Relaxed structures from a DFT study of Ti substituting for Cu at the (211) twin boundary in θ-CuAl2

They can include metastable forms and reference structures, such as a clean host or a free molecule. Learned potentials proposed many of the starting structures, and made any amorphous part.

A periodic cell (96 Al, 47 Cu and 1 Ti atoms), relaxed in r2SCAN with the first 24 atoms held:
144
Lattice="6.8402 -4.8015 0 1.689 9.603 0 0 0 28.1067" pbc="T T T"
Cu 1.464 2.077 0.713
Cu 2.308 6.878 0.713
Al 4.456 -0.753 1.02
Al 5.3 4.048 1.02
Al 5.98 -3.622 1.318
Al 6.825 1.18 1.318
Al 1.536 -0.371 1.495
Al 2.381 4.43 1.495
Al 3.8 1.877 1.702
Al 4.644 6.678 1.702
Cu 6.787 -1.255 1.821
Cu 7.631 3.546 1.821
Cu 1.587 2.341 26.371
Cu 2.431 7.142 26.371
Al 5.429 0.671 26.752
Al 6.273 5.473 26.752
Al 0.71 0.084 27.033
Al 1.554 4.885 27.033
Al 2.979 -1.721 27.088
Al 3.823 3.08 27.088
Al 6.177 -1.979 27.387
Al 7.022 2.823 27.387
Cu 3.087 0.707 27.653
Cu 3.932 5.509 27.653
Cu 6.16 5.081 3.049
Cu 5.317 0.278 3.051
Al 1.438 2.024 3.255
Al 2.282 6.828 3.251
Al 5.294 -2.208 3.697
Al 2.992 -0.607 3.67
Al 6.138 2.594 3.696
Al 3.836 4.194 3.672
Al 7.62 -0.116 4.002
Al 8.467 4.686 3.998
Cu 3.785 1.723 4.226
Cu 4.627 6.522 4.231
Cu 2.268 3.171 5.385
Cu 3.108 7.966 5.382
Al 5.268 0.173 5.592
Al 6.112 4.964 5.584
Al 6.776 -2.496 5.916
Al 7.61 2.305 5.918
Al 2.271 0.702 6.031
Al 3.118 5.502 6.046
Al 3.779 -1.944 6.322
Al 4.619 2.842 6.335
Cu 7.605 -0.168 6.543
Cu 8.449 4.625 6.536
Cu 5.254 -3.509 7.683
Cu 6.103 1.288 7.718
Al 2.245 3.064 7.924
Al 3.084 7.861 7.923
Al 6.089 -1.191 8.333
Al 3.754 0.422 8.253
Al 6.921 3.627 8.329
Al 4.6 5.216 8.267
Al 0.748 0.946 8.648
Al 1.593 5.723 8.685
Cu 3.747 -2.049 8.848
Cu 4.582 2.744 8.873
Cu 2.237 -0.602 10.017
Cu 3.077 4.164 10.066
Al 5.246 -3.564 10.228
Al 6.054 1.208 10.258
Al 0.728 3.317 10.547
Al 1.571 8.132 10.523
Al 3.933 6.5 10.637
Al 3.1 1.706 10.723
Al 4.593 -0.914 10.99
Al 5.434 3.927 10.986
Cu 0.72 0.859 11.185
Cu 1.574 5.624 11.216
Cu 6.886 2.397 12.293
Cu 6.064 -2.451 12.38
Al 2.206 -0.802 12.461
Al 3.101 4.07 12.631
Al 6.847 -0.133 12.913
Al 5.453 6.441 12.86
Al 4.665 1.69 12.983
Al 7.991 4.558 13.051
Al 1.544 1.861 13.294
Al 2.265 6.637 13.294
Cu 4.458 -0.811 13.588
Cu 5.447 4.094 13.574
Cu 6.298 -1.965 14.808
Cu 7.166 2.776 14.751
Ti 3.162 8.364 15.002
Al 3.421 0.784 15.145
Al 4.127 5.659 15.085
Al 1.865 3.717 15.233
Al 6.98 5.159 15.493
Al 6.286 0.431 15.572
Al 4.815 2.991 15.762
Al 4.005 -1.859 15.887
Al 0.932 1.268 15.872
Cu 1.822 6.122 15.907
Cu 3.289 4.572 17.128
Cu 2.443 -0.12 17.215
Al 7.17 2.809 17.295
Al 6.289 -1.928 17.432
Al 3.312 7.137 17.653
Al 4.77 0.657 17.768
Al 5.608 5.46 17.775
Al 2.478 2.324 17.854
Al 0.097 0.112 18.149
Al 0.993 4.957 18.082
Cu 4.834 3.132 18.309
Cu 3.95 -1.671 18.378
Cu 5.465 -3.144 19.519
Cu 6.321 1.663 19.474
Al 2.461 -0.132 19.728
Al 3.31 4.646 19.689
Al 1.844 7.304 19.944
Al 0.951 2.506 20.052
Al 6.296 4.123 20.14
Al 5.463 -0.667 20.159
Al 3.963 1.986 20.436
Al 4.779 6.759 20.436
Cu 0.97 4.994 20.636
Cu 0.106 0.165 20.669
Cu 2.449 3.505 21.824
Cu 3.287 8.295 21.818
Al 6.291 1.708 22.037
Al 5.446 -3.096 22.062
Al 3.938 -0.458 22.377
Al 1.614 1.17 22.444
Al 4.792 4.343 22.364
Al 2.457 5.976 22.422
Al 6.934 -0.959 22.758
Al 7.775 3.835 22.778
Cu 3.947 2.011 22.979
Cu 4.787 6.812 22.98
Cu 5.423 0.559 24.18
Cu 6.261 5.36 24.187
Al 2.438 3.521 24.347
Al 3.278 8.322 24.347
Al 6.904 -3.379 24.614
Al 7.752 1.426 24.613
Al 4.54 -1.767 24.833
Al 5.388 3.031 24.829
Al 3.089 0.825 25.09
Al 3.93 5.629 25.093
Cu 6.918 -0.898 25.314
Cu 7.761 3.903 25.32

A slab (96 Al, 47 Cu and 1 Ti atoms), relaxed in r2SCAN with the first 24 atoms held:
144
Lattice="6.8402 -4.8015 0 1.689 9.603 0 0 0 39.64" pbc="T T F"
Cu 1.571 2.317 17.955
Cu 2.416 7.118 17.955
Al 5.417 0.649 18.338
Al 6.262 5.45 18.338
Al 0.703 0.057 18.611
Al 1.547 4.858 18.611
Al 2.96 -1.743 18.666
Al 3.805 3.059 18.666
Al 6.166 -2.003 18.966
Al 7.01 2.799 18.966
Cu 3.075 0.682 19.226
Cu 3.92 5.484 19.226
Cu 1.445 2.041 20.403
Cu 2.289 6.843 20.403
Al 4.431 -0.789 20.708
Al 5.276 4.013 20.708
Al 5.963 -3.666 20.989
Al 6.808 1.135 20.989
Al 1.511 -0.405 21.178
Al 2.356 4.396 21.178
Al 3.778 1.839 21.382
Al 4.623 6.64 21.382
Cu 6.763 -1.296 21.505
Cu 7.607 3.505 21.505
Al 6.601 5.632 6.185
Cu 6.154 -1.822 6.355
Al 4.027 5.685 6.658
Al 3.034 8.09 6.677
Al 3.451 1.167 6.802
Al 1.645 3.574 6.964
Al 6.193 0.521 7.099
Ti 0.749 1.032 7.125
Al 5.14 3.245 7.227
Cu 7.6 3.772 7.256
Al 3.986 -1.695 7.367
Cu 1.713 6.068 7.516
Cu 2.442 -0.284 8.698
Cu 3.283 4.472 8.672
Al 6.315 -2.143 8.933
Al 5.821 5.313 9.011
Al 7.108 2.526 9.164
Al 2.324 2.16 9.288
Al 4.767 0.51 9.383
Al 3.31 6.937 9.358
Al 0.129 0 9.639
Al 0.938 4.768 9.688
Cu 3.939 -1.807 9.898
Cu 4.744 3.014 9.865
Cu 5.404 -3.296 11.028
Cu 6.214 1.527 11.159
Al 3.268 4.537 11.247
Al 2.433 -0.287 11.274
Al 0.926 2.396 11.576
Al 6.246 4.028 11.645
Al 1.771 7.206 11.573
Al 5.427 -0.83 11.719
Al 3.884 1.876 12.002
Al 4.761 6.667 12.006
Cu 0.072 0.077 12.21
Cu 0.923 4.883 12.239
Cu 2.413 3.409 13.38
Cu 3.246 8.204 13.385
Al 5.408 -3.181 13.598
Al 6.254 1.635 13.65
Al 3.896 -0.529 13.922
Al 4.756 4.269 13.928
Al 1.568 1.088 14.002
Al 2.419 5.884 14.018
Al 6.892 -1.049 14.344
Al 7.744 3.773 14.34
Cu 3.902 1.945 14.565
Cu 4.757 6.742 14.551
Cu 5.383 0.495 15.743
Cu 6.238 5.301 15.746
Al 2.404 3.466 15.913
Al 3.252 8.267 15.911
Al 6.883 -3.415 16.189
Al 7.716 1.389 16.198
Al 4.515 -1.825 16.405
Al 5.36 2.978 16.409
Al 3.053 0.772 16.677
Al 3.905 5.58 16.669
Cu 6.893 -0.933 16.894
Cu 7.741 3.871 16.896
Cu 5.306 0.255 22.738
Cu 6.15 5.056 22.737
Al 1.436 2.01 22.946
Al 2.282 6.814 22.947
Al 5.288 -2.231 23.384
Al 2.982 -0.615 23.353
Al 6.134 2.569 23.384
Al 3.827 4.186 23.353
Al 7.615 -0.129 23.688
Al 8.459 4.67 23.689
Cu 3.784 1.712 23.919
Cu 4.628 6.514 23.92
Cu 2.274 3.175 25.079
Cu 3.12 7.976 25.081
Al 5.28 0.174 25.291
Al 6.124 4.975 25.291
Al 6.777 -2.479 25.613
Al 7.622 2.322 25.612
Al 2.28 0.709 25.732
Al 3.125 5.511 25.734
Al 3.784 -1.951 26.025
Al 4.628 2.85 26.024
Cu 7.62 -0.154 26.24
Cu 8.464 4.648 26.24
Cu 5.28 -3.488 27.416
Cu 6.125 1.313 27.415
Al 2.283 3.128 27.643
Al 3.128 7.93 27.643
Al 6.115 -1.157 28.041
Al 3.775 0.472 27.959
Al 6.959 3.644 28.04
Al 4.62 5.274 27.961
Al 0.79 0.984 28.366
Al 1.634 5.785 28.366
Cu 3.779 -1.999 28.565
Cu 4.623 2.803 28.564
Cu 2.297 -0.524 29.791
Cu 3.141 4.277 29.792
Al 5.292 -3.507 29.98
Al 6.136 1.294 29.981
Al 0.777 3.426 30.211
Al 1.622 8.227 30.21
Al 3.149 1.791 30.335
Al 3.992 6.593 30.334
Al 4.649 -0.863 30.666
Al 5.492 3.938 30.666
Cu 0.772 0.965 30.915
Cu 1.616 5.767 30.915
Cu 6.137 -2.359 32.166
Cu 6.981 2.442 32.166
Al 2.435 -0.301 32.392
Al 3.278 4.5 32.393
Al 6.936 -0.044 32.59
Al 7.779 4.758 32.587
Al 5.433 6.501 32.65
Al 4.588 1.7 32.653
Al 1.742 2.349 32.753
Al 2.587 7.151 32.753
Cu 4.658 -0.749 33.155
Cu 5.501 4.053 33.155

A slab (96 Al and 48 Cu atoms), relaxed in r2SCAN with the first 24 atoms held:
144
Lattice="6.8402 -4.8015 0 1.689 9.603 0 0 0 39.64" pbc="T T F"
Cu 1.571 2.317 17.955
Cu 2.416 7.118 17.955
Al 5.417 0.649 18.338
Al 6.262 5.45 18.338
Al 0.703 0.057 18.611
Al 1.547 4.858 18.611
Al 2.96 -1.743 18.666
Al 3.805 3.059 18.666
Al 6.166 -2.003 18.966
Al 7.01 2.799 18.966
Cu 3.075 0.682 19.226
Cu 3.92 5.484 19.226
Cu 1.445 2.041 20.403
Cu 2.289 6.843 20.403
Al 4.431 -0.789 20.708
Al 5.276 4.013 20.708
Al 5.963 -3.666 20.989
Al 6.808 1.135 20.989
Al 1.511 -0.405 21.178
Al 2.356 4.396 21.178
Al 3.778 1.839 21.382
Al 4.623 6.64 21.382
Cu 6.763 -1.296 21.505
Cu 7.607 3.505 21.505
Al 6.124 5.751 5.688
Cu 6.136 -2.288 6.485
Al 3.738 5.912 6.629
Al 1.581 3.536 7.028
Al 3.667 1.397 7.132
Al 5.173 3.618 7.119
Al 2.509 8.27 7.119
Al 6.114 0.138 7.156
Al 3.907 -1.74 7.353
Cu 1.121 1.186 7.428
Cu 1.521 5.986 7.477
Cu 7.418 4.885 7.551
Cu 2.481 -0.289 8.722
Cu 3.209 4.515 8.658
Al 6.263 -2.181 8.947
Al 7.144 2.729 8.928
Al 5.576 5.416 9.174
Al 3.258 6.95 9.407
Al 4.755 0.489 9.457
Al 2.37 2.188 9.47
Al 0.872 4.841 9.647
Al 0.203 0.029 9.705
Cu 4.764 3.029 9.746
Cu 3.914 -1.8 9.935
Cu 5.405 -3.274 11.053
Cu 6.252 1.607 11.057
Al 3.239 4.547 11.209
Al 2.455 -0.256 11.31
Al 0.876 2.415 11.621
Al 1.737 7.231 11.59
Al 6.191 4.052 11.664
Al 5.406 -0.791 11.758
Al 3.92 1.928 11.98
Al 4.731 6.659 12.008
Cu 0.059 0.082 12.223
Cu 0.897 4.898 12.203
Cu 2.406 3.429 13.371
Cu 3.237 8.219 13.396
Al 5.403 -3.17 13.621
Al 6.249 1.65 13.607
Al 3.89 -0.524 13.946
Al 4.749 4.279 13.934
Al 1.562 1.104 14.01
Al 2.412 5.889 13.995
Al 6.891 -1.024 14.338
Al 7.733 3.776 14.35
Cu 3.901 1.951 14.543
Cu 4.75 6.747 14.548
Cu 5.386 0.511 15.741
Cu 6.232 5.309 15.759
Al 2.404 3.473 15.906
Al 3.248 8.271 15.916
Al 6.876 -3.412 16.194
Al 7.724 1.39 16.19
Al 4.517 -1.818 16.408
Al 5.356 2.987 16.401
Al 3.057 0.777 16.672
Al 3.906 5.579 16.675
Cu 6.895 -0.927 16.892
Cu 7.739 3.869 16.898
Cu 5.307 0.254 22.738
Cu 6.151 5.056 22.737
Al 1.437 2.012 22.946
Al 2.282 6.815 22.947
Al 5.287 -2.232 23.385
Al 2.981 -0.615 23.353
Al 6.133 2.569 23.385
Al 3.825 4.187 23.353
Al 7.614 -0.128 23.689
Al 8.459 4.671 23.689
Cu 3.783 1.712 23.921
Cu 4.628 6.513 23.921
Cu 2.273 3.175 25.078
Cu 3.12 7.977 25.081
Al 5.28 0.173 25.291
Al 6.124 4.975 25.29
Al 6.776 -2.479 25.613
Al 7.623 2.322 25.613
Al 2.279 0.71 25.732
Al 3.125 5.511 25.733
Al 3.784 -1.952 26.025
Al 4.628 2.85 26.024
Cu 7.62 -0.154 26.243
Cu 8.463 4.648 26.241
Cu 5.28 -3.489 27.417
Cu 6.124 1.313 27.416
Al 2.282 3.128 27.643
Al 3.127 7.929 27.643
Al 6.115 -1.158 28.043
Al 3.774 0.472 27.96
Al 6.959 3.644 28.041
Al 4.619 5.273 27.96
Al 0.79 0.984 28.366
Al 1.634 5.784 28.367
Cu 3.778 -1.999 28.565
Cu 4.622 2.801 28.564
Cu 2.296 -0.525 29.791
Cu 3.141 4.276 29.791
Al 5.292 -3.508 29.98
Al 6.136 1.293 29.981
Al 0.778 3.425 30.213
Al 1.622 8.226 30.211
Al 3.147 1.79 30.336
Al 3.991 6.591 30.334
Al 4.648 -0.864 30.667
Al 5.493 3.937 30.665
Cu 0.772 0.963 30.916
Cu 1.616 5.765 30.916
Cu 6.136 -2.361 32.165
Cu 6.98 2.44 32.166
Al 2.433 -0.303 32.393
Al 3.276 4.496 32.39
Al 6.935 -0.047 32.591
Al 7.778 4.755 32.588
Al 5.432 6.498 32.648
Al 4.588 1.696 32.651
Al 1.74 2.346 32.756
Al 2.586 7.149 32.752
Cu 4.656 -0.751 33.155
Cu 5.499 4.051 33.153

A slab (96 Al, 47 Cu and 1 Ti atoms), relaxed in r2SCAN with the first 24 atoms held:
144
Lattice="6.8402 -4.8015 0 1.689 9.603 0 0 0 39.64" pbc="T T F"
Cu 1.571 2.317 17.955
Cu 2.416 7.118 17.955
Al 5.417 0.649 18.338
Al 6.262 5.45 18.338
Al 0.703 0.057 18.611
Al 1.547 4.858 18.611
Al 2.96 -1.743 18.666
Al 3.805 3.059 18.666
Al 6.166 -2.003 18.966
Al 7.01 2.799 18.966
Cu 3.075 0.682 19.226
Cu 3.92 5.484 19.226
Cu 1.445 2.041 20.403
Cu 2.289 6.843 20.403
Al 4.431 -0.789 20.708
Al 5.276 4.013 20.708
Al 5.963 -3.666 20.989
Al 6.808 1.135 20.989
Al 1.511 -0.405 21.178
Al 2.356 4.396 21.178
Al 3.778 1.839 21.382
Al 4.623 6.64 21.382
Cu 6.763 -1.296 21.505
Cu 7.607 3.505 21.505
Cu 6.272 -1.969 6.479
Cu 7.117 2.832 6.478
Al 3.358 1.129 6.884
Al 4.202 5.929 6.882
Al 6.203 0.481 6.981
Al 7.048 5.282 6.98
Al 1.708 3.538 7.051
Al 2.553 8.339 7.05
Al 4.05 -1.524 7.247
Al 4.895 3.279 7.246
Cu 0.911 1.223 7.472
Cu 1.756 6.024 7.472
Cu 2.389 -0.255 8.72
Cu 3.233 4.547 8.721
Al 6.265 -2.078 8.968
Al 7.11 2.723 8.968
Al 4.764 0.572 9.301
Al 5.609 5.374 9.3
Al 2.395 2.206 9.424
Al 3.24 7.007 9.424
Al 0.068 0.078 9.655
Al 0.912 4.88 9.655
Cu 3.915 -1.743 9.848
Cu 4.76 3.059 9.848
Cu 5.395 -3.215 11.071
Cu 6.24 1.587 11.072
Al 2.408 -0.233 11.269
Al 3.252 4.568 11.269
Al 0.891 2.43 11.591
Al 1.735 7.232 11.59
Al 5.387 -0.743 11.685
Al 6.231 4.059 11.686
Al 3.903 1.909 11.993
Al 4.747 6.71 11.993
Cu 0.053 0.099 12.218
Cu 0.897 4.901 12.218
Cu 2.396 3.431 13.383
Cu 3.241 8.232 13.382
Al 5.398 -3.158 13.616
Al 6.242 1.644 13.616
Al 3.895 -0.512 13.93
Al 4.74 4.29 13.931
Al 1.565 1.107 13.999
Al 2.41 5.909 13.999
Al 6.888 -1.024 14.345
Al 7.733 3.778 14.345
Cu 3.902 1.959 14.552
Cu 4.748 6.761 14.551
Cu 5.386 0.511 15.749
Cu 6.231 5.313 15.75
Al 2.401 3.476 15.913
Al 3.244 8.276 15.913
Al 6.879 -3.411 16.192
Al 7.723 1.391 16.192
Al 4.513 -1.813 16.405
Al 5.357 2.99 16.404
Al 3.059 0.783 16.672
Al 3.903 5.586 16.671
Cu 6.893 -0.929 16.896
Cu 7.738 3.872 16.896
Cu 5.308 0.252 22.737
Cu 6.151 5.057 22.745
Al 1.434 2.003 22.941
Al 2.285 6.816 22.95
Al 5.293 -2.233 23.382
Al 2.974 -0.624 23.357
Al 6.132 2.567 23.374
Al 3.829 4.18 23.35
Al 7.626 -0.14 23.671
Al 8.462 4.664 23.699
Cu 3.782 1.694 23.918
Cu 4.632 6.509 23.933
Cu 2.289 3.158 25.072
Cu 3.129 7.963 25.106
Al 5.288 0.144 25.276
Al 6.138 4.984 25.3
Al 6.79 -2.494 25.614
Al 7.641 2.314 25.585
Al 2.281 0.699 25.76
Al 3.144 5.493 25.76
Al 4.656 2.839 25.996
Al 3.787 -1.959 26.06
Cu 7.636 -0.163 26.199
Cu 8.476 4.659 26.249
Cu 5.275 -3.477 27.425
Cu 6.149 1.292 27.369
Al 2.295 3.09 27.604
Al 3.14 7.953 27.658
Al 6.925 3.632 27.938
Al 6.078 -1.152 27.971
Al 3.784 0.404 27.951
Al 4.641 5.256 27.997
Al 1.662 5.749 28.322
Al 0.785 1.01 28.475
Cu 4.631 2.729 28.525
Cu 3.758 -2.032 28.668
Cu 3.186 4.203 29.785
Cu 2.227 -0.552 29.882
Al 5.391 -3.44 29.987
Al 6.207 1.212 29.976
Al 1.548 8.283 30.114
Al 0.719 3.494 30.162
Al 3.381 1.667 30.36
Al 5.595 3.832 30.534
Al 4.137 6.471 30.554
Al 4.568 -0.838 30.774
Cu 1.7 5.752 30.804
Ti 0.89 1.108 31.35
Cu 5.929 -2.214 32.27
Cu 7.402 2.497 32.263
Al 2.509 3.336 32.307
Al 2.881 8.34 32.437
Al 7.138 4.972 32.562
Al 7.031 0.019 32.656
Al 5.053 2.006 32.744
Cu 4.68 4.54 32.733
Al 2.756 0.755 33.128
Al 5.218 6.989 33.083
Al 2.674 5.89 33.203
Cu 4.753 -0.434 33.338

A slab (96 Al and 48 Cu atoms), relaxed in r2SCAN with the first 24 atoms held:
144
Lattice="6.8402 -4.8015 0 1.689 9.603 0 0 0 39.64" pbc="T T F"
Cu 1.571 2.317 17.955
Cu 2.416 7.118 17.955
Al 5.417 0.649 18.338
Al 6.262 5.45 18.338
Al 0.703 0.057 18.611
Al 1.547 4.858 18.611
Al 2.96 -1.743 18.666
Al 3.805 3.059 18.666
Al 6.166 -2.003 18.966
Al 7.01 2.799 18.966
Cu 3.075 0.682 19.226
Cu 3.92 5.484 19.226
Cu 1.445 2.041 20.403
Cu 2.289 6.843 20.403
Al 4.431 -0.789 20.708
Al 5.276 4.013 20.708
Al 5.963 -3.666 20.989
Al 6.808 1.135 20.989
Al 1.511 -0.405 21.178
Al 2.356 4.396 21.178
Al 3.778 1.839 21.382
Al 4.623 6.64 21.382
Cu 6.763 -1.296 21.505
Cu 7.607 3.505 21.505
Cu 6.273 -1.97 6.478
Cu 7.117 2.831 6.477
Al 3.361 1.131 6.886
Al 4.204 5.932 6.883
Al 6.204 0.479 6.982
Al 7.049 5.281 6.981
Al 1.708 3.538 7.052
Al 2.553 8.339 7.051
Al 4.052 -1.522 7.246
Al 4.897 3.282 7.245
Cu 0.912 1.223 7.473
Cu 1.756 6.024 7.472
Cu 2.39 -0.255 8.72
Cu 3.235 4.547 8.721
Al 6.266 -2.079 8.968
Al 7.111 2.723 8.968
Al 4.765 0.571 9.301
Al 5.61 5.373 9.3
Al 2.396 2.205 9.425
Al 3.24 7.007 9.424
Al 0.068 0.077 9.654
Al 0.914 4.879 9.654
Cu 3.916 -1.744 9.848
Cu 4.76 3.058 9.848
Cu 5.396 -3.216 11.071
Cu 6.24 1.586 11.072
Al 2.408 -0.235 11.269
Al 3.253 4.567 11.269
Al 0.891 2.429 11.591
Al 1.736 7.23 11.59
Al 5.387 -0.744 11.686
Al 6.231 4.058 11.686
Al 3.903 1.907 11.992
Al 4.747 6.708 11.992
Cu 0.053 0.098 12.218
Cu 0.898 4.9 12.217
Cu 2.397 3.429 13.382
Cu 3.241 8.231 13.382
Al 5.398 -3.159 13.616
Al 6.243 1.643 13.616
Al 3.895 -0.513 13.931
Al 4.739 4.289 13.931
Al 1.565 1.106 14
Al 2.41 5.907 13.999
Al 6.889 -1.024 14.345
Al 7.733 3.777 14.345
Cu 3.903 1.958 14.551
Cu 4.747 6.759 14.551
Cu 5.387 0.511 15.748
Cu 6.231 5.313 15.751
Al 2.401 3.474 15.913
Al 3.246 8.277 15.913
Al 6.879 -3.411 16.192
Al 7.723 1.391 16.192
Al 4.512 -1.813 16.405
Al 5.357 2.988 16.404
Al 3.059 0.783 16.672
Al 3.903 5.584 16.672
Cu 6.893 -0.929 16.897
Cu 7.739 3.871 16.895
Cu 5.306 0.257 22.736
Cu 6.146 5.06 22.738
Al 1.434 2.01 22.944
Al 2.283 6.812 22.949
Al 5.288 -2.229 23.379
Al 2.981 -0.618 23.357
Al 6.127 2.573 23.374
Al 3.823 4.191 23.355
Al 7.615 -0.139 23.687
Al 8.456 4.674 23.684
Cu 3.782 1.708 23.922
Cu 4.631 6.519 23.934
Cu 2.278 3.164 25.087
Cu 3.115 7.977 25.093
Al 5.278 0.157 25.278
Al 6.124 5 25.296
Al 6.768 -2.472 25.608
Al 7.637 2.304 25.58
Al 3.136 5.502 25.746
Al 2.284 0.707 25.753
Al 4.635 2.854 26.007
Al 3.769 -1.936 26.068
Cu 7.628 -0.165 26.241
Cu 8.46 4.677 26.217
Cu 5.275 -3.46 27.441
Cu 6.117 1.3 27.377
Al 3.105 7.964 27.642
Al 2.279 3.106 27.654
Al 6.891 3.65 27.87
Al 6.068 -1.141 28.024
Al 3.751 0.431 27.995
Al 4.594 5.295 27.992
Al 1.647 5.762 28.345
Al 0.778 1.009 28.422
Cu 4.611 2.767 28.542
Cu 3.711 -2.001 28.655
Cu 2.143 -0.515 29.908
Cu 3.199 4.236 29.877
Al 5.4 -3.306 29.98
Al 6.166 1.255 29.959
Al 1.536 8.186 30.005
Al 0.701 3.476 30.224
Al 3.141 1.754 30.286
Al 5.702 3.929 30.419
Al 4.004 6.582 30.503
Al 4.516 -0.753 30.734
Cu 1.631 5.728 30.835
Cu 0.764 1.103 31.206
Cu 6.004 -2.116 32.247
Cu 7.319 2.596 32.181
Al 2.42 3.471 32.373
Cu 4.575 4.74 32.447
Al 7.106 5.059 32.438
Al 2.749 8.478 32.359
Al 4.905 2.12 32.549
Al 6.975 0.165 32.728
Al 2.629 0.867 32.901
Al 5.222 7.106 32.939
Cu 4.668 -0.327 33.219
Al 2.621 6.039 33.233

A slab (96 Al, 47 Cu and 1 Ti atoms, net moment 2.1 μB), relaxed in r2SCAN with the first 24 atoms held:
144
Lattice="6.8402 -4.8015 0 1.689 9.603 0 0 0 39.64" pbc="T T F"
Cu 1.571 2.317 17.955
Cu 2.416 7.118 17.955
Al 5.417 0.649 18.338
Al 6.262 5.45 18.338
Al 0.703 0.057 18.611
Al 1.547 4.858 18.611
Al 2.96 -1.743 18.666
Al 3.805 3.059 18.666
Al 6.166 -2.003 18.966
Al 7.01 2.799 18.966
Cu 3.075 0.682 19.226
Cu 3.92 5.484 19.226
Cu 1.445 2.041 20.403
Cu 2.289 6.843 20.403
Al 4.431 -0.789 20.708
Al 5.276 4.013 20.708
Al 5.963 -3.666 20.989
Al 6.808 1.135 20.989
Al 1.511 -0.405 21.178
Al 2.356 4.396 21.178
Al 3.778 1.839 21.382
Al 4.623 6.64 21.382
Cu 6.763 -1.296 21.505
Cu 7.607 3.505 21.505
Cu 6.272 -1.973 6.477
Cu 7.116 2.829 6.478
Al 3.36 1.128 6.884
Al 4.204 5.93 6.884
Al 6.203 0.477 6.98
Al 7.048 5.279 6.981
Al 1.707 3.536 7.052
Al 2.551 8.337 7.053
Al 4.052 -1.524 7.245
Al 4.896 3.278 7.246
Cu 0.912 1.221 7.471
Cu 1.756 6.022 7.472
Cu 2.39 -0.257 8.72
Cu 3.234 4.545 8.72
Al 6.266 -2.081 8.967
Al 7.111 2.721 8.968
Al 4.766 0.57 9.3
Al 5.61 5.371 9.3
Al 2.396 2.204 9.424
Al 3.241 7.005 9.425
Al 0.069 0.076 9.654
Al 0.913 4.877 9.654
Cu 3.916 -1.745 9.848
Cu 4.76 3.056 9.847
Cu 5.396 -3.217 11.071
Cu 6.24 1.584 11.071
Al 2.409 -0.236 11.269
Al 3.253 4.566 11.269
Al 0.891 2.427 11.591
Al 1.736 7.228 11.591
Al 5.387 -0.746 11.686
Al 6.231 4.056 11.686
Al 3.903 1.906 11.992
Al 4.747 6.707 11.992
Cu 0.053 0.097 12.218
Cu 0.898 4.898 12.217
Cu 2.397 3.428 13.383
Cu 3.241 8.229 13.382
Al 5.398 -3.161 13.615
Al 6.243 1.641 13.616
Al 3.896 -0.514 13.931
Al 4.74 4.287 13.931
Al 1.566 1.104 13.999
Al 2.41 5.906 13.999
Al 6.888 -1.026 14.344
Al 7.733 3.775 14.344
Cu 3.903 1.956 14.551
Cu 4.748 6.758 14.551
Cu 5.387 0.509 15.749
Cu 6.231 5.311 15.749
Al 2.401 3.474 15.913
Al 3.245 8.274 15.912
Al 6.879 -3.412 16.192
Al 7.723 1.389 16.192
Al 4.513 -1.815 16.405
Al 5.358 2.987 16.404
Al 3.059 0.782 16.673
Al 3.904 5.583 16.673
Cu 6.894 -0.93 16.895
Cu 7.738 3.871 16.895
Cu 5.307 0.253 22.741
Cu 6.152 5.053 22.739
Al 1.437 2.012 22.947
Al 2.281 6.812 22.946
Al 5.29 -2.235 23.385
Al 2.984 -0.619 23.35
Al 6.134 2.567 23.384
Al 3.826 4.183 23.352
Al 7.616 -0.13 23.692
Al 8.461 4.671 23.686
Cu 3.784 1.711 23.922
Cu 4.63 6.508 23.918
Cu 2.277 3.172 25.085
Cu 3.123 7.972 25.076
Al 5.277 0.169 25.294
Al 6.123 4.966 25.29
Al 6.777 -2.485 25.616
Al 7.623 2.316 25.614
Al 2.28 0.704 25.73
Al 3.127 5.508 25.733
Al 3.788 -1.964 26.024
Al 4.626 2.847 26.043
Cu 7.617 -0.159 26.243
Cu 8.463 4.642 26.234
Cu 5.284 -3.504 27.423
Cu 6.117 1.308 27.419
Al 2.285 3.12 27.643
Al 3.127 7.913 27.63
Al 3.777 0.456 27.943
Al 6.118 -1.167 28.048
Al 6.957 3.637 28.045
Al 4.62 5.255 27.961
Al 0.791 0.968 28.362
Al 1.628 5.781 28.356
Cu 3.785 -2.026 28.563
Cu 4.636 2.803 28.607
Cu 2.294 -0.555 29.752
Cu 3.124 4.27 29.772
Al 5.276 -3.578 29.987
Al 6.117 1.277 29.974
Al 0.782 3.389 30.227
Al 1.615 8.196 30.217
Al 3.121 1.759 30.299
Al 3.969 6.59 30.343
Al 4.65 -0.911 30.67
Cu 0.776 0.904 30.921
Al 5.425 3.928 30.859
Cu 1.58 5.756 30.894
Cu 6.184 -2.41 32.164
Cu 6.912 2.398 32.186
Al 2.394 -0.462 32.349
Al 3.227 4.505 32.333
Al 6.92 -0.088 32.598
Al 4.545 1.499 32.57
Al 7.743 4.711 32.575
Al 5.438 6.405 32.62
Al 1.817 2.267 32.751
Al 2.486 7.09 32.801
Cu 4.635 -0.887 33.15
Ti 5.415 3.858 33.728
